Relaxed structures from a DFT study of HfCl4 adsorbed on a free monolayer of MoS2, with one top S in 16 missing

They can include metastable forms and reference structures, such as a clean host or a free molecule. Learned potentials proposed many of the starting structures, and made any amorphous part.

A slab (Cl4HfMo16S31), relaxed in r2SCAN+rVV10 with the first atom held:
52
Lattice="12.6927 0 0 -6.3464 10.9922 0 0 0 24" pbc="T T F"
S 1.587 0.916 5.052
S 11.076 0.916 5.043
S 4.766 6.421 5.044
S 7.894 6.422 5.041
S -3.196 9.199 5.042
S 3.164 9.198 5.042
S 6.331 9.175 4.989
S 4.745 0.936 5.095
S 7.913 0.934 5.09
S -0.014 3.676 5.07
S 3.168 3.671 5.088
S 6.329 3.678 5.093
S 9.494 3.675 5.08
S -1.603 6.429 5.066
S 1.574 6.428 5.069
S -0.016 9.188 5.082
Mo -0.019 1.817 6.605
Mo 3.154 1.837 6.646
Mo 6.332 1.849 6.65
Mo 9.508 1.838 6.634
Mo -1.607 4.594 6.622
Mo 1.576 4.593 6.627
Mo 4.751 4.606 6.64
Mo 7.91 4.607 6.635
Mo -0.016 7.349 6.625
Mo -3.216 7.359 6.596
Mo 3.185 7.36 6.599
Mo 6.331 7.4 6.557
Mo -4.825 10.059 6.56
Mo -1.614 10.093 6.637
Mo 1.583 10.093 6.635
Mo 4.792 10.064 6.557
S 1.52 0.852 8.16
S 4.742 0.926 8.2
S 7.929 0.926 8.199
S 11.13 0.858 8.152
S -0.018 3.663 8.163
S 3.153 3.684 8.196
S 6.333 3.693 8.201
S 9.508 3.683 8.188
S -1.623 6.439 8.163
S 1.59 6.44 8.165
S 4.786 6.507 8.154
S 7.878 6.505 8.152
S -3.274 9.168 8.152
S -0.015 9.172 8.189
S 3.244 9.173 8.153
Cl 6.392 9.308 10.487
Cl 3.285 0.175 11.359
Cl -0.046 2.056 11.364
Hf 1.008 0.033 11.698
Cl -5.634 10.492 13.911

A slab (Cl4HfMo16S31), relaxed in r2SCAN+rVV10 with the first atom held:
52
Lattice="12.6927 0 0 -6.3464 10.9922 0 0 0 24" pbc="T T F"
S 1.587 0.916 5.052
S 6.33 9.176 5.003
S 4.751 0.936 5.105
S 7.913 0.934 5.111
S 11.072 0.916 5.056
S -0.015 3.681 5.083
S 3.167 3.678 5.098
S 6.33 3.676 5.111
S 9.494 3.675 5.1
S -1.601 6.429 5.084
S 1.573 6.43 5.092
S 4.765 6.423 5.06
S 7.894 6.421 5.056
S -3.196 9.199 5.053
S -0.014 9.186 5.098
S 3.163 9.197 5.06
Mo -0.015 1.816 6.608
Mo 3.152 1.836 6.646
Mo -1.606 4.594 6.642
Mo 1.576 4.591 6.645
Mo -3.216 7.361 6.609
Mo -0.017 7.351 6.646
Mo 3.187 7.361 6.619
Mo 6.333 7.4 6.572
Mo -4.824 10.065 6.57
Mo -1.615 10.094 6.647
Mo 4.793 10.066 6.572
Mo 6.331 1.848 6.669
Mo 9.509 1.837 6.653
Mo 4.751 4.607 6.654
Mo 7.911 4.607 6.653
Mo 1.583 10.093 6.654
S 1.525 0.86 8.164
S 4.731 0.925 8.214
S 7.928 0.926 8.219
S 11.139 0.86 8.167
S -0.016 3.651 8.178
S 3.154 3.675 8.203
S 6.33 3.693 8.219
S 9.508 3.683 8.207
S -1.628 6.442 8.179
S 1.592 6.44 8.187
S 4.79 6.508 8.168
S 7.88 6.507 8.167
S -3.276 9.173 8.164
S -0.022 9.176 8.204
S 3.249 9.176 8.168
Cl -0.262 5.345 11.37
Cl 3.549 5.344 11.377
Cl 1.649 8.643 11.381
Hf 1.643 6.441 12.062
Cl 1.639 6.432 14.359

A slab (Cl4HfMo16S31), relaxed in r2SCAN+rVV10 with the first atom held:
52
Lattice="12.6927 0 0 -6.3464 10.9922 0 0 0 24" pbc="T T F"
S 1.587 0.916 5.052
S 11.074 0.915 5.05
S 7.893 6.422 5.05
S -3.197 9.199 5.048
S 6.331 9.176 4.997
S 4.744 0.934 5.1
S 7.913 0.934 5.098
S -0.015 3.678 5.077
S 3.17 3.676 5.096
S 6.327 3.678 5.102
S 9.493 3.674 5.09
S -1.605 6.428 5.073
S 1.575 6.429 5.077
S 4.765 6.422 5.061
S -0.017 9.187 5.088
S 3.163 9.196 5.051
Mo -0.017 1.816 6.607
Mo 3.151 1.837 6.647
Mo 9.508 1.837 6.643
Mo -1.608 4.593 6.632
Mo 1.575 4.593 6.635
Mo 7.91 4.605 6.644
Mo -0.017 7.349 6.63
Mo -3.216 7.36 6.603
Mo 3.182 7.362 6.613
Mo 6.334 7.403 6.568
Mo -4.824 10.064 6.566
Mo -1.616 10.092 6.643
Mo 1.581 10.093 6.641
Mo 4.792 10.065 6.565
Mo 6.33 1.846 6.657
Mo 4.751 4.605 6.654
S 1.522 0.857 8.162
S 4.733 0.924 8.209
S 7.927 0.925 8.207
S 11.135 0.858 8.161
S -0.018 3.657 8.173
S 3.151 3.681 8.204
S 6.334 3.685 8.207
S 9.507 3.682 8.197
S -1.623 6.44 8.17
S 1.583 6.439 8.171
S 4.787 6.512 8.168
S 7.881 6.505 8.16
S -3.276 9.171 8.16
S -0.017 9.171 8.195
S 3.24 9.179 8.16
Cl 6.242 9.057 10.491
Cl 6.256 5.32 11.359
Cl 2.958 7.262 11.364
Hf 5.237 7.361 11.696
Cl 5.545 7.883 13.911
